Relaxed structures: amorphous SiO2/HfO2 with an oxide layer of 75% V and 25% Ga

Each slab has the added oxide between SiO2 below and HfO2 above. Learned potentials melted, quenched and relaxed it. DFT then relaxed only its middle, for up to 12 steps.

A slab (Ga2Hf24O114Si24V6), relaxed in r2SCAN:
170
Lattice="10.5 0 0 0 10.5 0 0 0 30" pbc="T T F"
O 7.592 0.254 5.436
O 5.003 0.852 5.427
O 8.409 8.034 5.441
O 2.281 0.068 5.713
O 10.147 10.115 5.662
O 7.334 5.437 5.814
O 4.732 4.597 5.876
O 6.743 2.852 5.982
Si 8.635 9.6 5.964
Si 6.46 1.243 6.097
O 2.041 4.934 6.15
Si 3.574 0.929 6.225
O 3.147 2.494 6.18
O 9.927 5.965 6.247
Si 8.407 6.592 6.272
Si 6.264 4.363 6.432
Si 3.355 4.049 6.565
Si 0.918 10.482 6.611
Si 0.693 5.272 7.018
O 0.814 1.424 7.333
O 8.428 9.501 7.573
O 3.861 0.274 7.701
O 6.341 0.931 7.689
O 0.218 3.897 7.682
O 7.872 6.981 7.764
O 0.94 9.397 7.815
O 5.873 8.886 7.88
O 6.105 4.55 8.063
O 3.555 4.084 8.19
O 1.153 6.205 8.245
Si 7.405 8.448 8.269
Si 5.293 10.36 8.341
Si 0.314 2.493 8.424
O 9.287 2.164 8.817
Si 4.897 4.13 9.104
Si 0.46 9.338 9.358
O 10.344 7.879 9.69
O 1.25 2.351 9.759
Si 0.698 6.512 9.752
O 7.636 8.672 9.83
O 9.81 10.359 9.838
O 5.515 2.891 9.941
O 5.119 10.386 9.921
Si 9.037 1.239 10.12
O 1.813 9.655 10.193
O 4.513 5.17 10.306
O 7.477 1.225 10.454
O 2.054 6.857 10.548
O 10.442 5.336 10.605
O 5.819 7.281 10.845
Si 6.432 2.279 11.132
Si 7.061 8.238 11.259
O 9.79 1.892 11.412
Si 0.898 2.129 11.351
Si 4.892 6.166 11.506
Si 5.169 10.398 11.537
Si 2.19 9.902 11.743
O 5.423 1.408 12.045
O 1.636 0.888 12.078
O 7.267 3.287 12.073
O 1.208 3.506 12.119
Si 0.264 4.83 12.144
Si 2.13 7.078 12.148
O 6.381 9.477 12.066
O 3.76 9.869 12.06
O 8.211 7.623 12.17
O 3.692 6.775 12.414
O 1.659 8.584 12.565
O 5.801 5.483 12.683
O 1.173 5.977 12.842
O 9.422 4.479 12.972
Si 8.185 3.512 13.403
Ga 8.453 8.041 13.899
O 8.586 2.159 14.17
O 8.778 9.815 14.273
V 6.18 5.693 14.354
O 10.033 7.276 14.406
O 7.29 4.363 14.515
O 6.97 7.163 14.657
O 0.364 1.069 15.014
V 9.196 0.738 15.108
O 4.76 5.552 15.238
O 6.407 1.665 15.742
V 0.431 7.28 15.839
O 2.468 3.284 15.914
O 1.65 6.084 15.941
O 1.293 8.822 16.047
Ga 1.055 2.258 16.301
O 3.279 0.155 16.412
Hf 3.216 4.933 16.528
O 8.965 0.436 16.757
V 6.303 2.602 17.028
O 9.79 7.148 17.024
O 10.369 3.339 17.057
O 4.878 3.693 17.17
V 2.062 9.95 17.158
O 7.673 3.455 17.449
O 1.003 0.793 17.647
O 3.959 6.941 17.746
O 5.923 1.677 18.583
Hf 9.452 3.847 18.646
O 2.845 4.752 18.558
O 2.912 9.402 18.641
O 0.425 8.834 18.75
Hf 9.639 0.001 18.796
O 0.272 5.46 18.848
O 8.359 8.902 18.82
O 8.255 5.603 18.855
O 3.334 1.833 19.004
O 5.463 8.802 18.954
O 8.901 1.858 19.078
Hf 9.699 7.157 19.148
Hf 4.553 0.147 19.233
Hf 4.462 3.574 19.206
O 5.353 5.492 19.195
V 4.649 7.163 19.221
O 0.677 3.384 20.1
Hf 1.706 5.229 20.203
O 0.7 0.25 20.317
Hf 1.754 8.911 20.321
Hf 1.882 1.859 20.419
Hf 7.347 1.888 20.379
Hf 7.049 5.389 20.416
O 3.319 7.21 20.44
Hf 7.098 8.896 20.397
O 6.002 3.49 20.501
O 6 0.203 20.609
O 0.791 7.128 20.593
O 6.027 7.185 20.697
O 3.283 0.036 20.849
O 8.523 0.068 20.792
O 8.471 3.71 20.796
O 3.182 3.682 20.856
O 8.533 7.201 20.861
O 2.132 1.889 22.463
O 7.381 1.892 22.474
O 2.129 5.393 22.468
O 7.376 5.395 22.48
O 2.128 8.884 22.463
O 7.375 8.888 22.476
O 4.661 1.888 22.664
O 9.908 1.89 22.669
O 4.659 5.388 22.661
O 9.905 5.39 22.668
O 4.657 8.886 22.67
O 9.904 8.886 22.672
Hf 3.547 0.137 22.947
Hf 3.545 3.638 22.946
Hf 3.542 7.136 22.949
Hf 8.796 0.138 22.958
Hf 8.793 3.639 22.961
Hf 8.789 7.138 22.963
Hf 0.885 1.886 24.052
Hf 6.13 1.887 24.058
Hf 0.88 5.387 24.054
Hf 6.125 5.387 24.061
Hf 0.884 8.884 24.053
Hf 6.129 8.886 24.061
O 2.179 0.134 24.417
O 7.425 0.14 24.429
O 2.179 3.634 24.421
O 7.425 3.635 24.436
O 2.179 7.14 24.427
O 7.425 7.142 24.441
O 4.983 0.139 24.48
O 10.238 0.138 24.481
O 4.982 3.64 24.478
O 10.238 3.64 24.483
O 4.982 7.134 24.48
O 10.236 7.135 24.485

A slab (Ga2Hf24O114Si24V6), relaxed in r2SCAN:
170
Lattice="10.5 0 0 0 10.5 0 0 0 30" pbc="T T F"
O 1.678 7.81 5.331
O 2.26 10.498 5.564
O 1.025 2.388 5.774
O 1.518 5.007 5.829
O 9.948 6.637 5.796
O 4.038 8.484 5.983
O 7.526 5.428 6.102
Si 1.042 6.544 6.113
Si 2.509 8.99 6.089
Si 2.102 1.363 6.439
O 3.497 2.172 6.429
O 5.747 3.474 6.504
Si 0.705 3.779 6.548
O 9.637 4.157 6.522
O 5.216 6.1 6.464
O 5.687 0.768 6.589
Si 9.001 5.64 6.651
Si 6.244 4.941 6.95
Si 4.978 2.168 7.043
Si 4.938 7.596 6.992
O 6.199 8.6 7.264
O 2.074 9.091 7.642
O 1.365 6.654 7.712
Si 6.011 10.142 7.73
O 1.629 1.094 7.987
O 8.922 6.267 8.142
O 0.963 3.523 8.151
O 7.383 0.137 8.398
O 9.574 1.588 8.447
O 4.189 7.248 8.36
O 6.573 4.87 8.557
Si 1.471 7.997 8.637
O 4.911 2.234 8.687
Si 0.591 2.062 8.791
O 4.709 10.22 8.756
O 10.448 8.305 9.064
Si 8.236 1.189 9.266
O 7.462 2.563 9.477
Si 9.496 7.011 9.469
Si 4.578 1.026 9.76
Si 6.953 4.017 9.889
Si 3.884 7.407 9.924
O 2.337 7.866 9.985
O 0.861 2.226 10.354
O 10.272 5.888 10.425
O 8.296 7.616 10.391
O 3.145 1.122 10.52
O 8.591 0.372 10.587
O 4.044 5.969 10.579
O 4.846 8.414 10.73
O 5.66 3.901 10.831
O 8.093 4.642 10.835
O 5.604 1.075 11.015
O 3.076 3.68 11.088
Si 2.257 2.306 11.181
Si 4.34 4.625 11.354
Si 9.415 5.137 11.623
Si 8.149 7.673 12.02
Si 8.656 0.241 12.179
Si 5.25 8.349 12.297
O 6.592 7.425 12.435
O 10.06 3.862 12.453
O 8.654 9.144 12.541
Si 5.86 0.842 12.617
O 9.986 1.026 12.612
O 8.988 6.388 12.607
O 1.719 2.267 12.701
O 7.447 1.092 12.854
O 4.625 5.013 12.91
O 5.688 9.771 12.861
Si 0.141 2.436 13.072
O 3.969 7.937 13.163
O 4.935 1.612 13.684
V 5.075 5.223 14.574
O 0.041 2.265 14.7
Ga 3.856 8.347 14.914
O 2.386 0.74 14.993
O 6.72 5.486 15.026
Ga 4.25 1.041 15.278
O 4.428 3.907 15.344
O 4.603 6.669 15.378
O 2.195 8.068 15.589
V 0.873 1.003 15.656
O 4.672 9.769 15.743
O 7.038 8.532 15.799
O 0.218 9.907 16.091
V 6.621 6.94 16.266
O 6.736 0.755 16.389
O 2.025 4.372 16.374
V 1.084 8.452 16.794
O 4.12 1.958 16.894
V 3.356 3.778 16.993
V 6.322 9.853 17.003
O 1.077 1.715 17.116
O 7.933 6.416 17.148
O 0.205 7.098 17.151
O 5.568 7.402 17.549
O 4.278 4.966 17.727
O 1.842 8.554 18.338
O 5.08 10.147 18.382
O 7.395 9.837 18.457
O 2.698 3.042 18.691
Hf 4.318 1.529 18.938
O 9.661 2.619 18.929
O 9.935 0.131 18.999
O 9.832 5.281 19.005
O 2.633 0.417 19.081
O 6.324 2.074 19.088
O 6.397 5.019 19.079
Hf 0.955 1.558 19.193
Hf 8.041 6.297 19.206
Hf 4.756 6.402 19.208
Hf 8.176 1.31 19.295
O 2.681 5.934 19.3
Hf 0.812 6.735 19.268
O 9.398 7.761 19.572
O 6.61 7.513 19.993
O 4.231 8.187 20.081
Hf 6.053 9.392 20.163
Hf 2.72 9.424 20.438
O 4.382 2.871 20.544
Hf 9.772 3.957 20.537
Hf 2.732 4.214 20.482
Hf 6.263 3.705 20.569
Hf 9.906 9.379 20.554
O 1.083 2.913 20.676
O 1.116 8.162 20.72
O 8.061 2.682 20.837
O 4.517 0.142 20.895
O 7.969 10.411 20.869
O 0.989 0.215 20.979
O 4.575 5.33 20.966
O 8.091 5.269 20.992
O 0.915 5.401 20.983
O 2.753 4.197 22.624
O 6.256 4.197 22.625
O 9.756 4.199 22.627
O 2.755 9.447 22.613
O 6.253 9.45 22.613
O 9.756 9.453 22.611
O 2.754 1.474 22.807
O 6.255 1.474 22.811
O 9.755 1.478 22.809
O 2.755 6.721 22.818
O 6.256 6.722 22.817
O 9.756 6.724 22.807
Hf 1.004 0.359 23.095
Hf 4.503 0.357 23.093
Hf 8.005 0.36 23.094
Hf 1.004 5.607 23.108
Hf 4.505 5.607 23.109
Hf 8.006 5.606 23.109
Hf 2.755 2.939 24.203
Hf 6.255 2.939 24.205
Hf 9.755 2.94 24.207
Hf 2.755 8.196 24.2
Hf 6.256 8.196 24.199
Hf 9.756 8.194 24.194
O 1.005 1.79 24.626
O 4.503 1.791 24.623
O 8.005 1.791 24.627
O 1.006 4.233 24.58
O 4.504 4.233 24.578
O 8.004 4.232 24.581
O 1 7.045 24.629
O 4.505 7.046 24.632
O 8.009 7.047 24.629
O 1.004 9.485 24.566
O 4.503 9.486 24.567
O 8.002 9.486 24.563

A slab (Ga2Hf24O114Si24V6), relaxed in r2SCAN:
170
Lattice="10.5 0 0 0 10.5 0 0 0 30" pbc="T T F"
O 0.426 2.668 5.388
O 3.056 2.138 5.51
O 5.72 2.302 5.453
O 8.345 2.953 5.541
O 6.562 4.777 6.019
Si 6.883 3.196 6.148
Si 9.728 3.36 6.249
Si 4.426 1.811 6.301
Si 1.737 2.535 6.344
O 4.343 6.039 6.343
O 10.031 4.957 6.374
O 3.531 8.483 6.421
O 1.696 6.511 6.522
O 4.562 0.267 6.678
Si 3.181 6.99 6.923
O 1.871 3.975 7.112
Si 5.746 5.693 7.068
Si 0.891 5.282 7.214
O 1.403 1.349 7.42
Si 4.098 9.515 7.544
O 6.633 6.939 7.556
O 4.299 2.592 7.724
O 6.863 2.815 7.743
O 9.836 2.84 7.803
O 9.449 0.381 8.278
Si 0.095 1.511 8.376
O 5.412 4.876 8.429
O 5.341 8.984 8.433
Si 5.512 3.273 8.543
O 3.284 7.019 8.558
O 7.892 8.933 8.605
O 2.936 9.624 8.696
O 0.522 5.616 8.752
Si 6.588 8.017 8.76
Si 8.513 10.193 9.387
Si 2.796 8.224 9.568
O 0.63 1.483 9.875
O 1.289 7.795 9.961
O 7.426 0.691 10.121
O 5.537 2.859 10.057
Si 0.898 6.233 10.236
O 6.501 7.323 10.181
O 9.447 9.647 10.585
O 2.094 5.372 10.963
O 3.602 8.134 10.96
Si 1.369 1.357 11.293
O 2.764 0.52 11.351
O 10.215 6.354 11.355
Si 5.736 3.629 11.466
O 6.505 5.04 11.46
O 1.727 2.877 11.626
Si 6.581 6.642 11.627
Si 6.934 0.991 11.67
O 5.425 0.428 11.842
O 4.21 3.93 11.899
Si 2.592 4.198 11.99
Si 9.562 10.086 12.133
O 6.757 2.552 12.168
O 0.284 0.656 12.31
O 7.941 7.049 12.355
Si 3.93 0.419 12.507
O 5.429 7.267 12.543
Si 3.988 7.985 12.522
O 8.12 0.266 12.569
Si 9.516 7.116 12.61
O 9.908 8.68 12.877
O 3.895 9.453 13.177
O 3.639 1.512 13.64
O 2.329 4.361 13.557
O 3.126 7.095 13.575
O 9.775 6.328 14.034
Ga 2.772 2.85 14.451
Si 3.467 7.101 15.175
O 5.002 7.805 15.368
O 6.648 1.909 15.576
O 1.422 3.016 15.745
O 7.641 4.505 15.685
V 10.069 6.646 15.74
O 9.331 1.043 15.804
O 3.453 5.63 15.794
O 4.039 3.201 15.864
O 10.37 8.261 15.86
O 2.54 8.088 16.001
O 7.142 9.564 16.139
V 7.733 0.736 16.317
O 0.823 5.712 16.309
Ga 0.368 1.754 16.568
O 1.652 0.467 16.733
V 5.409 2.579 16.71
V 6.008 8.243 16.701
Hf 2.447 4.414 17.006
O 8.819 6.427 17.059
V 7.459 5.018 17.165
Hf 1.361 9.02 17.234
O 6.241 6.547 17.3
O 4.98 1.254 17.456
O 6.051 3.959 17.811
O 7.728 1.209 17.897
O 5.113 8.738 17.932
O 0.476 2.326 18.326
O 8.597 4.199 18.293
O 3.462 5.457 18.386
O 3.177 2.938 18.461
O 0.458 7.629 18.511
O 2.88 9.501 18.486
O 0.416 10.217 18.85
Hf 2.144 0.935 18.856
O 0.841 4.906 18.905
O 7.554 9.322 18.928
Hf 9.594 6.1 19.04
Hf 5.219 6.162 19.201
O 7.398 6.038 19.499
V 2.186 6.006 19.785
O 3.465 7.262 19.779
Hf 7.523 0.65 19.917
O 3.958 0.864 19.888
O 6.189 2.274 20.131
Hf 0.204 3.165 20.147
Hf 7.458 3.877 20.19
Hf 4.053 9.249 20.182
O 8.844 2.263 20.261
Hf 3.998 2.805 20.332
Hf 0.301 8.895 20.322
O 9.306 7.433 20.496
O 5.57 7.627 20.483
Hf 7.458 8.203 20.495
O 1.877 2.154 20.576
O 5.455 4.665 20.603
O 1.277 6.993 20.714
O 2.529 4.697 20.837
O 9.353 4.742 20.759
O 2.139 9.782 20.873
O 9.037 10.01 20.889
O 5.978 10.07 20.853
O 0.437 3.533 22.494
O 3.939 3.533 22.49
O 7.447 3.531 22.494
O 0.437 8.785 22.483
O 3.938 8.785 22.484
O 7.442 8.78 22.486
O 0.437 0.811 22.677
O 3.941 0.811 22.68
O 7.44 0.808 22.675
O 0.435 6.059 22.686
O 3.937 6.058 22.687
O 7.439 6.057 22.686
Hf 2.185 4.944 22.976
Hf 5.688 4.946 22.977
Hf 9.187 4.94 22.98
Hf 2.187 10.197 22.964
Hf 5.689 10.194 22.967
Hf 9.188 10.191 22.963
Hf 0.437 2.276 24.073
Hf 3.94 2.28 24.072
Hf 7.441 2.273 24.073
Hf 0.436 7.532 24.069
Hf 3.935 7.533 24.07
Hf 7.438 7.53 24.072
O 2.189 3.571 24.447
O 5.687 3.572 24.447
O 2.184 8.825 24.436
O 5.684 8.826 24.442
O 9.188 8.823 24.442
O 2.188 1.13 24.492
O 5.692 1.129 24.496
O 9.186 1.125 24.493
O 9.188 3.568 24.455
O 2.185 6.383 24.5
O 5.687 6.385 24.499
O 9.185 6.381 24.503

A slab (Ga2Hf24O114Si24V6), relaxed in r2SCAN:
170
Lattice="10.5 0 0 0 10.5 0 0 0 30" pbc="T T F"
O 8.34 2.939 5.31
O 9.342 5.638 5.549
O 2.795 9.296 5.74
O 4.373 0.968 5.898
O 0.444 3.66 5.908
O 0.24 7.899 5.874
Si 9.357 4.074 5.996
O 2.63 5.498 6.014
O 7.881 7.636 6.27
O 5.598 9.187 6.32
O 5.832 3.13 6.438
Si 9.432 7.019 6.417
Si 4.148 9.952 6.445
O 2.979 3.093 6.515
Si 1.805 4.212 6.64
O 5.072 6.774 6.608
Si 1.552 8.604 6.613
Si 4.413 2.364 6.746
Si 7.42 2.819 6.718
Si 6.339 7.835 6.885
Si 3.541 6.37 7.063
O 8.438 3.956 7.394
O 2.469 7.542 7.478
O 0.802 9.751 7.476
O 7.462 1.465 7.652
O 9.897 6.681 7.957
O 3.784 10.035 8.038
O 1.189 4.68 8.097
O 4.423 2.023 8.335
O 3.766 5.393 8.338
O 6.7 7.83 8.462
Si 0.62 0.262 8.716
O 9.77 1.144 8.702
O 1.883 1.278 8.716
Si 3.447 0.871 8.899
Si 0.252 5.694 8.958
Si 8.202 1.289 9.106
O 1.134 6.717 9.829
Si 4.278 5.5 9.878
O 5.84 5.868 9.942
O 8.061 2.609 10.036
Si 6.646 7.263 9.956
O 7.474 0.122 10.065
O 9.838 4.973 10.07
O 0.893 9.986 10.126
O 3.889 0.675 10.377
O 3.562 6.753 10.633
O 8.069 6.84 10.596
O 4.083 4.104 10.664
O 5.973 8.497 10.737
Si 2.044 6.918 11.123
Si 8.946 5.655 11.247
Si 6.683 9.839 11.325
Si 7.771 2.908 11.604
Si 1.31 9.857 11.697
O 6.19 2.949 11.867
O 1.605 8.27 11.861
Si 4.003 0.751 11.96
O 8.232 4.413 11.967
Si 4.713 3.568 12.076
O 5.496 0.129 12.162
O 1.827 5.734 12.25
O 2.65 10.481 12.399
O 0.066 0.026 12.459
O 8.528 1.785 12.509
O 3.873 2.259 12.548
O 9.749 6.392 12.473
O 7.658 9.287 12.479
O 4.652 4.802 13.105
Si 9.648 0.974 13.38
V 0.631 6.018 13.489
O 5.814 7.134 13.84
O 0.001 1.955 14.311
Si 5.001 5.821 14.329
Hf 7.154 8.529 14.256
O 0.511 4.628 14.39
O 8.954 10.37 14.428
O 1.122 7.301 14.454
O 6.061 4.945 15.231
O 3.669 6.158 15.188
O 8.469 7.508 15.279
O 5.905 9.725 15.286
O 8.528 3.543 15.53
Ga 10.366 3.295 15.551
V 9.114 0.266 16.159
Hf 2.256 7.144 16.204
V 7.257 4.343 16.314
O 3.433 8.82 16.289
O 7.768 1.215 16.411
O 0.426 6.039 16.62
V 4.999 9.375 16.748
O 10.459 1.095 16.855
O 8.809 9.384 16.999
O 8.008 5.566 17.089
Hf 9.21 7.305 17.124
O 5.909 8.056 17.193
O 0.728 8.374 17.316
O 5.161 0.722 17.422
O 0.515 3.61 17.356
O 6.338 3.467 17.548
O 2.428 6.217 18.023
Hf 6.922 1.394 18.239
V 0.876 5.247 18.246
O 2.084 0.033 18.407
Ga 0.049 2.045 18.442
O 8.758 2.368 18.761
O 7.962 7.437 18.763
V 1.089 9.186 18.819
O 4.486 9.326 18.77
O 3.786 2.835 18.928
O 10.051 6.055 18.931
O 4.865 6.173 19.048
Hf 3.814 0.696 19.051
O 7.082 10.157 19.219
Hf 5.38 4.197 19.328
O 10.138 9.853 19.335
Hf 5.878 8.009 19.378
O 1.662 4.745 19.791
O 1.107 2.053 19.861
O 6.344 2.373 19.93
O 1.803 8.055 19.864
O 7.067 4.83 20.2
Hf 3.169 6.485 20.285
Hf 8.489 6.399 20.529
Hf 2.617 2.979 20.64
Hf 8.209 2.998 20.645
Hf 8.473 9.655 20.613
O 3.778 1.211 20.939
O 7.069 8.039 20.95
O 4.066 4.57 20.958
O 4.375 7.831 20.953
O 8.99 1.101 21.084
O 9.43 4.555 21.059
O 9.601 8 21.085
O 2.929 2.829 22.696
O 8.181 2.829 22.686
O 2.93 6.328 22.697
O 8.182 6.328 22.686
O 2.929 9.83 22.697
O 8.18 9.83 22.687
O 0.208 2.826 22.886
O 5.455 2.824 22.891
O 0.209 6.326 22.884
O 5.455 6.323 22.89
O 0.207 9.824 22.888
O 5.455 9.824 22.891
Hf 4.342 1.075 23.183
Hf 9.594 1.075 23.171
Hf 4.342 4.574 23.183
Hf 9.594 4.575 23.171
Hf 4.343 8.074 23.181
Hf 9.595 8.074 23.171
Hf 1.677 2.824 24.279
Hf 6.931 2.823 24.273
Hf 1.677 6.324 24.278
Hf 6.931 6.323 24.272
Hf 1.677 9.823 24.279
Hf 6.931 9.823 24.273
O 8.224 1.077 24.643
O 8.224 4.576 24.641
O 8.223 8.076 24.641
O 0.531 1.074 24.699
O 2.971 1.078 24.655
O 5.784 1.073 24.704
O 0.53 4.576 24.7
O 2.971 4.575 24.654
O 5.784 4.574 24.704
O 0.53 8.073 24.701
O 2.972 8.077 24.653
O 5.784 8.073 24.704

A slab (Ga2Hf24O114Si24V6), relaxed in r2SCAN:
170
Lattice="10.5 0 0 0 10.5 0 0 0 29" pbc="T T F"
O 6.88 1.986 5.112
O 9.453 3.037 5.102
O 0.9 5.006 5.205
O 8.8 5.603 5.326
O 7.811 8.13 5.347
O 8.746 0.333 5.485
O 3.539 5.602 5.503
O 6.226 5.941 5.605
Si 8.409 1.913 5.688
Si 9.922 4.499 5.722
O 1.839 7.519 5.716
O 4.389 0.881 5.764
O 4.967 3.49 5.811
Si 7.684 6.596 5.948
Si 5.539 1.998 6.035
Si 2.026 5.938 5.969
O 10.185 8.838 6.034
O 2.057 10.131 6.016
Si 4.941 5.082 6.122
Si 8.664 9.329 6.095
Si 1.22 8.806 6.459
Si 3.386 0.126 6.806
O 8.416 2.32 7.259
O 10.035 4.465 7.351
O 3.985 9.291 7.492
O 5.978 1.661 7.581
O 1.813 5.718 7.57
O 7.998 6.759 7.563
O 8.048 9.364 7.615
O 4.933 5.23 7.725
O 3.024 1.074 8.049
O 1.68 3.224 8.148
O 1.264 8.725 8.08
Si 0.859 4.606 8.265
O 5.887 7.891 8.274
Si 7.259 2.281 8.374
Si 7.469 8.053 8.415
Si 4.512 8.521 8.793
Si 2.769 2.384 8.95
O 6.732 3.703 8.974
Si 5.233 4.341 9.04
O 10.373 0.203 9.192
O 4.17 3.137 9.171
O 3.536 7.355 9.321
O 7.874 1.368 9.549
Si 0.757 9.353 9.514
O 0.433 4.51 9.827
O 7.807 8.122 9.976
O 4.928 9.485 10.031
Si 9.285 0.92 10.202
O 5.021 5.338 10.294
O 10.333 8.252 10.279
O 2.027 2.286 10.401
Si 3.888 6.444 10.628
O 1.831 9.78 10.707
Si 0.729 3.216 10.819
O 9.952 2.226 10.884
Si 8.934 8.63 11.027
O 2.496 5.824 11.134
O 8.928 10.247 11.265
Si 4.957 9.015 11.579
O 4.494 7.468 11.725
O 1.035 3.902 12.246
O 6.38 9.15 12.306
Si 2.294 9.878 12.273
O 3.908 9.98 12.313
Si 2.09 5.096 12.535
O 8.675 7.958 12.468
O 3.484 4.608 13.144
O 1.821 8.588 13.127
O 1.923 0.639 13.255
O 1.382 6.123 13.578
V 7.306 8.383 13.602
O 6.315 7.178 14.208
O 7.213 3.284 14.314
Si 1.987 7.456 14.266
O 3.9 2.28 14.547
V 2.969 0.899 14.703
O 7.271 9.69 14.681
Ga 3.661 4.07 14.826
O 3.503 7.272 14.805
O 8.883 7.483 14.871
O 10.477 2.821 14.958
O 4.116 10.212 15.133
O 5.281 4.627 15.618
O 1.044 7.789 15.597
V 6.651 3.224 15.773
O 10.008 5.256 15.889
Hf 5.029 6.712 15.907
Ga 5.833 10.174 15.858
O 2.487 4.716 16.023
V 9.938 6.994 15.962
O 2.003 1.158 16.057
O 6.169 1.538 16.086
V 9.75 3.487 16.166
O 5.979 8.372 16.514
O 8.418 2.361 16.577
O 7.612 4.634 16.717
O 9.108 7.449 17.438
O 0.359 3.292 17.634
O 3.604 6.847 17.567
Hf 2.078 4.775 17.872
O 6.128 6.354 17.917
O 3.348 9.969 17.854
O 8.439 10.118 17.866
O 6.012 10.289 17.941
O 3.017 2.939 18.041
O 5.92 3.207 17.98
O 0.984 6.562 17.996
O 0.814 9.939 17.967
Hf 2.148 1.091 18.113
Hf 7.316 8.456 18.139
Hf 7.344 1.435 18.245
Hf 2.149 8.31 18.204
V 7.148 4.769 18.399
O 8.14 3.333 18.96
O 8.337 5.687 19.203
Hf 4.542 3.067 19.443
O 3.464 4.941 19.425
Hf 4.692 6.575 19.397
Hf 10.037 6.713 19.435
Hf 9.878 10.013 19.387
Hf 10.012 2.975 19.529
Hf 4.669 10.063 19.456
O 3.539 1.219 19.687
O 8.854 1.232 19.662
O 3.501 8.27 19.719
O 8.759 8.345 19.726
O 0.848 1.397 19.777
O 6.061 8.341 19.796
O 6.056 1.381 19.913
O 0.552 4.785 19.861
O 5.95 4.816 19.933
O 0.844 8.318 19.897
O 4.885 3.083 21.568
O 10.135 3.078 21.56
O 4.885 6.583 21.567
O 10.133 6.582 21.56
O 4.887 10.085 21.568
O 10.136 10.083 21.564
O 2.166 3.084 21.755
O 7.414 3.085 21.762
O 2.165 6.583 21.76
O 7.415 6.586 21.767
O 2.166 10.082 21.759
O 7.416 10.088 21.762
Hf 1.051 1.332 22.041
Hf 1.052 4.831 22.042
Hf 1.053 8.333 22.044
Hf 6.3 1.336 22.051
Hf 6.303 4.835 22.052
Hf 6.303 8.337 22.05
Hf 8.89 3.083 23.149
Hf 3.636 3.083 23.151
Hf 3.639 6.582 23.152
Hf 8.892 6.583 23.151
Hf 3.638 10.082 23.151
Hf 8.89 10.085 23.151
O 4.936 1.333 23.528
O 10.188 1.334 23.52
O 4.937 4.834 23.526
O 10.188 4.831 23.517
O 4.936 8.332 23.523
O 10.188 8.328 23.519
O 2.493 1.335 23.567
O 7.745 1.336 23.576
O 2.494 4.832 23.572
O 7.747 4.834 23.578
O 2.494 8.334 23.573
O 7.746 8.339 23.577
